Relaxed surfaces of TaTi5C5 (Cm)

Miller indices refer to the conventional cell with roughly a = 5.3 Å, b = 9.2 Å, c = 5.3 Å, beta = 109.5°. A slab's termination, or an adsorbate's site, needn't be the most stable one. Unless it was free, the lattice is the bulk crystal's, which may come from another functional.

A (131) slab with H added as an adsorbate (C20HTa4Ti20), relaxed in r2SCAN with the first 22 atoms held:
45
Lattice="6.8801 0 0 2.7411 8.2803 0 0 0 21.6256" pbc="T T F"
C 0.7 2.054 6.228
C 6.167 4.858 6.222
C 2.061 6.217 6.232
Ti 6.754 0.062 6.35
C 4.796 0.675 6.273
C 3.407 3.464 6.287
Ti 8.19 4.131 6.315
Ti 2.765 1.526 6.402
Ti 5.535 2.785 6.403
Ta 4.048 5.407 6.416
Ti 6.971 6.832 6.4
Ti 4.77 0.673 8.377
C 0.001 0.004 8.478
C 2.763 1.377 8.479
Ta 7.532 1.971 8.479
C 5.493 2.765 8.481
Ti 3.522 3.39 8.515
Ti 6.109 4.894 8.45
C 4.119 5.523 8.487
Ti 2.099 6.337 8.477
C 6.871 6.902 8.465
Ti 4.844 7.616 8.571
Ti 2.678 1.433 10.614
Ti 5.578 2.869 10.625
C 6.211 4.833 10.648
Ti 4.096 5.517 10.553
Ta 6.864 6.824 10.637
C 7.561 2.064 10.653
C 3.462 3.432 10.664
Ti 1.408 4.162 10.704
C 2.083 6.221 10.655
C 4.818 7.608 10.668
Ti 2.825 8.244 10.673
Ti 7.538 2.05 12.722
Ta 3.444 3.315 12.711
H 4.138 5.477 12.746
Ti 8.849 6.299 12.724
Ti 4.892 7.738 12.73
Ti 4.886 0.691 12.83
C 2.793 1.375 12.843
Ti 6.338 4.774 12.761
C 5.516 2.779 12.919
C 1.42 4.164 12.868
C 6.869 6.891 12.898
C 2.768 8.262 12.891

A (131) slab with H added as an adsorbate (C20HTa4Ti20), relaxed in r2SCAN with the first 22 atoms held:
45
Lattice="6.8801 0 0 2.7411 8.2803 0 0 0 21.6256" pbc="T T F"
C 5.509 2.779 6.207
C 1.412 4.163 6.248
C 6.874 6.898 6.229
C 2.767 8.266 6.239
Ti 4.88 0.698 6.303
C 2.796 1.383 6.281
Ti 6.322 4.779 6.344
Ti 7.537 2.052 6.399
Ta 3.445 3.331 6.41
Ti 8.855 6.304 6.386
Ti 4.886 7.73 6.392
Ti 1.42 4.169 8.377
Ti 2.838 8.223 8.434
Ti 2.684 1.447 8.498
C 0.694 2.076 8.462
Ti 5.554 2.889 8.472
C 3.446 3.455 8.483
C 6.198 4.837 8.471
C 2.079 6.21 8.47
Ta 6.848 6.805 8.47
C 4.809 7.598 8.468
Ti 4.087 5.506 8.571
C 6.868 0.008 10.641
Ta 7.518 1.998 10.628
C 5.494 2.769 10.629
Ti 3.522 3.389 10.596
Ti 6.128 4.864 10.65
Ti 8.956 6.328 10.619
Ti 4.841 7.615 10.551
Ti 4.779 0.686 10.714
C 2.754 1.389 10.659
C 4.1 5.51 10.66
C 6.873 6.883 10.66
Ti 2.766 1.535 12.716
Ti 5.531 2.78 12.717
Ta 4.041 5.394 12.709
Ti 6.975 6.827 12.711
H 4.772 7.547 12.741
Ti 6.738 0.063 12.755
C 4.782 0.67 12.844
C 3.402 3.455 12.838
Ti 8.185 4.127 12.816
C 0.691 2.048 12.9
C 6.166 4.855 12.906
C 2.063 6.221 12.894

A (131) slab with Cl added as an adsorbate (C20ClTa4Ti20), relaxed in r2SCAN with the first 22 atoms held:
45
Lattice="6.8801 0 0 2.7411 8.2803 0 0 0 21.6256" pbc="T T F"
C 0.7 2.054 6.228
C 6.167 4.858 6.222
C 2.061 6.217 6.232
Ti 6.754 0.062 6.35
C 4.796 0.675 6.273
C 3.407 3.464 6.287
Ti 8.19 4.131 6.315
Ti 2.765 1.526 6.402
Ti 5.535 2.785 6.403
Ta 4.048 5.407 6.416
Ti 6.971 6.832 6.4
Ti 4.77 0.673 8.377
C 0.001 0.004 8.478
C 2.763 1.377 8.479
Ta 7.532 1.971 8.479
C 5.493 2.765 8.481
Ti 3.522 3.39 8.515
Ti 6.109 4.894 8.45
C 4.119 5.523 8.487
Ti 2.099 6.337 8.477
C 6.871 6.902 8.465
Ti 4.844 7.616 8.571
Ti 4.096 5.513 10.511
Ti 2.683 1.435 10.613
C 7.562 2.069 10.648
Ti 5.569 2.88 10.626
Ta 6.859 6.823 10.641
C 3.458 3.436 10.681
Ti 1.411 4.17 10.717
C 6.205 4.835 10.663
C 2.086 6.223 10.672
C 4.817 7.603 10.688
Ti 2.834 8.236 10.671
Ti 7.529 2.051 12.709
Ta 3.442 3.315 12.742
Ti 4.886 0.7 12.806
C 2.794 1.388 12.842
C 1.383 4.152 12.849
Ti 6.339 4.773 12.786
Ti 8.851 6.32 12.755
Ti 4.898 7.745 12.763
C 0.013 0.022 12.857
C 5.527 2.756 12.887
C 6.918 6.92 12.888
Cl 4.141 5.549 14.152

A (131) slab with Cl added as an adsorbate (C20ClTa4Ti20), relaxed in r2SCAN with the first 22 atoms held:
45
Lattice="6.8801 0 0 2.7411 8.2803 0 0 0 21.6256" pbc="T T F"
C 5.509 2.779 6.207
C 1.412 4.163 6.248
C 6.874 6.898 6.229
C 2.767 8.266 6.239
Ti 4.88 0.698 6.303
C 2.796 1.383 6.281
Ti 6.322 4.779 6.344
Ti 7.537 2.052 6.399
Ta 3.445 3.331 6.41
Ti 8.855 6.304 6.386
Ti 4.886 7.73 6.392
Ti 1.42 4.169 8.377
Ti 2.838 8.223 8.434
Ti 2.684 1.447 8.498
C 0.694 2.076 8.462
Ti 5.554 2.889 8.472
C 3.446 3.455 8.483
C 6.198 4.837 8.471
C 2.079 6.21 8.47
Ta 6.848 6.805 8.47
C 4.809 7.598 8.468
Ti 4.087 5.506 8.571
Ti 4.837 7.618 10.508
Ta 7.526 1.989 10.624
C 5.495 2.769 10.626
Ti 3.518 3.386 10.597
Ti 8.962 6.33 10.627
C 6.875 0.006 10.653
Ti 4.777 0.679 10.722
C 2.755 1.382 10.678
Ti 6.116 4.876 10.651
C 4.099 5.512 10.676
C 6.868 6.885 10.673
Ti 2.767 1.54 12.75
Ti 5.538 2.787 12.705
Ta 4.033 5.395 12.738
Ti 6.979 6.819 12.737
Ti 6.74 0.076 12.777
C 4.823 0.693 12.832
C 3.405 3.465 12.835
Ti 8.184 4.129 12.791
C 7.555 2.091 12.871
C 6.176 4.83 12.871
C 8.904 6.206 12.876
Cl 4.804 7.605 14.14

A (10-1) slab with H added as an adsorbate (C20HTa4Ti20), relaxed in r2SCAN with the first 22 atoms held:
45
Lattice="6.1449 0 0 0 9.2567 0 0 0 21.6794" pbc="T T F"
C 3.069 0 6.289
C 3.048 3.083 6.3
C 6.138 3.055 6.259
Ti 1.507 4.628 6.326
C 3.048 6.173 6.3
C 6.138 6.202 6.259
Ti 4.519 1.629 6.396
Ti 1.589 1.658 6.438
Ti 1.589 7.598 6.438
Ti 4.519 7.628 6.396
Ta 4.608 4.628 6.466
Ti 3.065 0 8.381
C 4.592 1.547 8.512
C 1.536 1.552 8.513
Ti 3.109 2.988 8.544
Ti 6.09 3 8.478
C 4.6 4.628 8.51
Ti 3.109 6.269 8.544
Ti 6.09 6.257 8.478
C 1.536 7.704 8.513
C 4.592 7.71 8.512
Ta 6.135 0 8.618
Ti 1.484 1.609 10.644
Ti 4.606 4.628 10.562
Ti 1.484 7.648 10.644
C 6.135 0 10.695
Ti 4.648 1.609 10.696
C 3.077 3.067 10.697
C 6.133 3.076 10.683
C 3.077 6.19 10.697
C 6.133 6.181 10.683
Ti 4.648 7.648 10.696
Ta 1.529 4.628 10.77
Ti 6.137 0 12.748
Ta 3.088 0 12.763
Ti 0.065 2.97 12.78
Ti 3.001 2.953 12.755
H 4.639 4.628 12.781
Ti 0.065 6.286 12.78
Ti 3.001 6.304 12.755
C 1.535 1.538 12.906
C 1.527 4.628 12.889
C 1.535 7.718 12.906
C 4.603 1.572 12.951
C 4.603 7.685 12.951

A (10-1) slab with H added as an adsorbate (C20HTa4Ti20), relaxed in r2SCAN with the first 22 atoms held:
45
Lattice="6.1449 0 0 0 9.2567 0 0 0 21.6794" pbc="T T F"
C 4.608 1.569 6.229
C 4.608 7.688 6.229
C 1.544 1.54 6.271
C 1.531 4.628 6.281
C 1.544 7.717 6.271
Ta 3.098 0 6.406
Ti 6.139 0 6.437
Ti 0.068 2.974 6.375
Ti 3.014 2.964 6.412
Ti 0.068 6.282 6.375
Ti 3.014 6.292 6.412
Ta 1.535 4.628 8.381
C 0 0 8.489
Ti 1.49 1.629 8.521
Ti 4.654 1.64 8.455
C 3.081 3.076 8.486
C 6.137 3.081 8.487
C 3.081 6.181 8.486
C 6.137 6.175 8.487
Ti 1.49 7.628 8.521
Ti 4.654 7.616 8.455
Ti 4.61 4.628 8.618
Ta 6.138 0 10.552
Ti 3.114 3.007 10.615
Ti 3.115 6.251 10.615
C 1.538 1.562 10.681
C 4.591 1.554 10.66
Ti 6.099 3.02 10.667
C 4.611 4.628 10.68
Ti 6.099 6.235 10.666
C 1.538 7.695 10.68
C 4.592 7.702 10.66
Ti 3.066 0.001 10.777
Ti 1.605 1.672 12.738
Ta 4.617 4.629 12.72
Ti 1.604 7.585 12.737
Ti 4.519 1.638 12.763
Ti 1.52 4.629 12.84
Ti 4.524 7.621 12.763
H 6.087 9.237 12.752
C 3.068 0.002 12.889
C 3.055 3.088 12.879
C 6.143 3.054 12.92
C 3.056 6.172 12.88
C 6.144 6.202 12.921

A (10-1) slab with Cl added as an adsorbate (C20ClTa4Ti20), relaxed in r2SCAN with the first 22 atoms held:
45
Lattice="6.1449 0 0 0 9.2567 0 0 0 21.6794" pbc="T T F"
C 3.069 0 6.289
C 3.048 3.083 6.3
C 6.138 3.055 6.259
Ti 1.507 4.628 6.326
C 3.048 6.173 6.3
C 6.138 6.202 6.259
Ti 4.519 1.629 6.396
Ti 1.589 1.658 6.438
Ti 1.589 7.598 6.438
Ti 4.519 7.628 6.396
Ta 4.608 4.628 6.466
Ti 3.065 0 8.381
C 4.592 1.547 8.512
C 1.536 1.552 8.513
Ti 3.109 2.988 8.544
Ti 6.09 3 8.478
C 4.6 4.628 8.51
Ti 3.109 6.269 8.544
Ti 6.09 6.257 8.478
C 1.536 7.704 8.513
C 4.592 7.71 8.512
Ta 6.135 0 8.618
Ti 4.603 4.628 10.515
Ti 1.483 1.612 10.646
Ti 1.483 7.645 10.646
C 6.136 0 10.692
Ti 4.65 1.619 10.698
C 3.08 3.07 10.716
C 6.13 3.08 10.704
C 3.08 6.187 10.716
C 6.13 6.177 10.704
Ti 4.65 7.638 10.698
Ta 1.527 4.628 10.804
Ti 6.131 0 12.74
Ta 3.088 0 12.751
Ti 3.006 2.944 12.789
Ti 0.069 2.959 12.823
Ti 0.069 6.298 12.823
Ti 3.006 6.313 12.788
C 1.537 1.542 12.924
C 4.606 1.534 12.92
C 1.528 4.628 12.871
C 1.537 7.715 12.923
C 4.606 7.723 12.92
Cl 4.605 4.629 14.09

A (10-1) slab with Cl added as an adsorbate (C20ClTa4Ti20), relaxed in r2SCAN with the first 22 atoms held:
45
Lattice="6.1449 0 0 0 9.2567 0 0 0 21.6794" pbc="T T F"
C 4.608 1.569 6.229
C 4.608 7.688 6.229
C 1.544 1.54 6.271
C 1.531 4.628 6.281
C 1.544 7.717 6.271
Ta 3.098 0 6.406
Ti 6.139 0 6.437
Ti 0.068 2.974 6.375
Ti 3.014 2.964 6.412
Ti 0.068 6.282 6.375
Ti 3.014 6.292 6.412
Ta 1.535 4.628 8.381
C 0 0 8.489
Ti 1.49 1.629 8.521
Ti 4.654 1.64 8.455
C 3.081 3.076 8.486
C 6.137 3.081 8.487
C 3.081 6.181 8.486
C 6.137 6.175 8.487
Ti 1.49 7.628 8.521
Ti 4.654 7.616 8.455
Ti 4.61 4.628 8.618
Ta 6.142 0 10.516
Ti 3.114 2.999 10.621
Ti 3.114 6.258 10.621
C 1.535 1.56 10.694
C 4.593 1.551 10.677
Ti 6.098 3.01 10.67
C 4.605 4.628 10.678
Ti 6.098 6.246 10.67
C 1.535 7.697 10.694
C 4.594 7.706 10.677
Ti 3.068 0 10.801
Ta 4.612 4.628 12.714
C 3.077 0 12.848
Ti 4.526 1.628 12.806
Ti 1.589 1.665 12.771
Ti 1.518 4.628 12.838
Ti 1.589 7.592 12.771
Ti 4.526 7.629 12.806
C 0.003 3.093 12.882
C 3.053 3.076 12.897
C 0.003 6.164 12.882
C 3.053 6.181 12.897
Cl 6.139 0 14.168
